Relaxed structures: Ag(111) on LiYF4(112) (scheelite structure)

The metal film is strained to fit the substrate, and the learned potential PET-MAD placed it. DFT then relaxed the substrate's upper half and the film's two nearest planes, with the rest of the film rigid.

The substrate's slab alone (48 F, 12 Li and 12 Y atoms), relaxed in r2SCAN+rVV10:
72
Lattice="-7.2613 0 0 0 -12.9246 0 0 0 29.0766" pbc="T T F"
F -1.198 -12.116 5.5
F -1.198 -5.653 5.5
F -3.721 -7.757 5.834
F -3.721 -1.295 5.834
F -5.635 -11.895 5.938
F -5.635 -5.433 5.938
F -7.106 -8.415 6.214
F -7.106 -1.952 6.214
Li -5.363 -7.232 6.499
Li -5.363 -0.77 6.499
Y -7.234 -10.68 6.705
Li -3.734 -10.655 6.659
F -2.033 -9.696 6.669
Y -1.832 -7.395 6.69
Y -7.234 -4.217 6.705
Li -3.734 -4.193 6.659
F -2.033 -3.234 6.669
Y -1.832 -0.933 6.69
F -5.236 -9.964 7.533
F -5.236 -3.502 7.533
F -3.098 -12.146 7.56
F -3.098 -5.683 7.56
F -0.351 -12.516 7.891
F -0.351 -6.054 7.891
F -5.026 -7.472 8.483
F -5.026 -1.01 8.483
F -0.229 -9.855 8.804
F -2.23 -7.755 8.842
F -0.229 -3.393 8.804
F -2.23 -1.293 8.842
F -3.422 -10.306 9.544
F -3.422 -3.844 9.544
Y -3.631 -12.582 9.683
Li 0 -12.582 9.683
Y -5.446 -9.351 9.684
Li -1.815 -9.351 9.684
Y -3.631 -6.119 9.683
Li 0 -6.119 9.683
Y -5.446 -2.888 9.684
Li -1.815 -2.888 9.684
F -5.655 -11.627 9.822
F -5.655 -5.164 9.822
F -6.85 -7.717 10.524
F -6.85 -1.254 10.524
F -1.588 -12.08 10.564
F -1.588 -5.618 10.564
F -4.053 -7.998 10.885
F -4.053 -1.536 10.885
F -1.47 -9.419 11.475
F -1.47 -2.957 11.475
F -3.844 -11.97 11.833
F -5.983 -9.789 11.805
F -3.844 -5.508 11.833
F -5.983 -3.327 11.805
F -7.048 -12.238 12.698
Li -5.346 -11.278 12.708
Y -1.847 -11.256 12.662
Y -7.251 -8.078 12.675
F -7.048 -5.776 12.698
Li -5.346 -4.816 12.708
Y -1.847 -4.794 12.662
Y -7.251 -1.615 12.675
Li -3.722 -8.241 12.865
Li -3.722 -1.779 12.865
F -1.977 -7.059 13.152
F -1.977 -0.597 13.152
F -3.449 -10.043 13.43
F -3.449 -3.58 13.43
F -5.363 -7.718 13.534
F -5.363 -1.256 13.534
F -0.623 -9.819 13.866
F -0.623 -3.357 13.866

The strained film alone (56 Ag atoms), relaxed in r2SCAN+rVV10:
56
Lattice="-7.2613 0 0 0 -12.9246 0 0 0 29.0766" pbc="T T F"
Ag -0.166 -12.678 15.872
Ag -4.834 -11.755 15.872
Ag -2.241 -10.832 15.872
Ag -6.909 -9.909 15.872
Ag -4.315 -8.986 15.872
Ag -1.722 -8.062 15.872
Ag -6.39 -7.139 15.872
Ag -3.797 -6.216 15.872
Ag -1.203 -5.293 15.872
Ag -5.871 -4.37 15.872
Ag -3.278 -3.446 15.872
Ag -0.685 -2.523 15.872
Ag -5.353 -1.6 15.872
Ag -2.759 -0.677 15.872
Ag -1.749 -12.35 18.299
Ag -6.417 -11.427 18.299
Ag -3.823 -10.504 18.299
Ag -1.23 -9.581 18.299
Ag -5.898 -8.658 18.299
Ag -3.305 -7.734 18.299
Ag -0.711 -6.811 18.299
Ag -5.379 -5.888 18.299
Ag -2.786 -4.965 18.299
Ag -0.193 -4.042 18.299
Ag -4.861 -3.118 18.299
Ag -2.267 -2.195 18.299
Ag -6.935 -1.272 18.299
Ag -4.342 -0.349 18.299
Ag -3.331 -12.037 20.702
Ag -0.737 -11.114 20.702
Ag -5.405 -10.19 20.702
Ag -2.812 -9.267 20.702
Ag -0.219 -8.344 20.702
Ag -4.887 -7.421 20.702
Ag -2.293 -6.498 20.702
Ag -6.962 -5.575 20.702
Ag -4.368 -4.651 20.702
Ag -1.775 -3.728 20.702
Ag -6.443 -2.805 20.702
Ag -3.849 -1.882 20.702
Ag -1.256 -0.959 20.702
Ag -5.924 -0.035 20.702
Ag -0.219 -12.652 23.055
Ag -4.887 -11.729 23.055
Ag -2.293 -10.806 23.055
Ag -6.962 -9.883 23.055
Ag -4.368 -8.96 23.055
Ag -1.775 -8.036 23.055
Ag -6.443 -7.113 23.055
Ag -3.849 -6.19 23.055
Ag -1.256 -5.267 23.055
Ag -5.924 -4.343 23.055
Ag -3.331 -3.42 23.055
Ag -0.737 -2.497 23.055
Ag -5.405 -1.574 23.055
Ag -2.812 -0.651 23.055
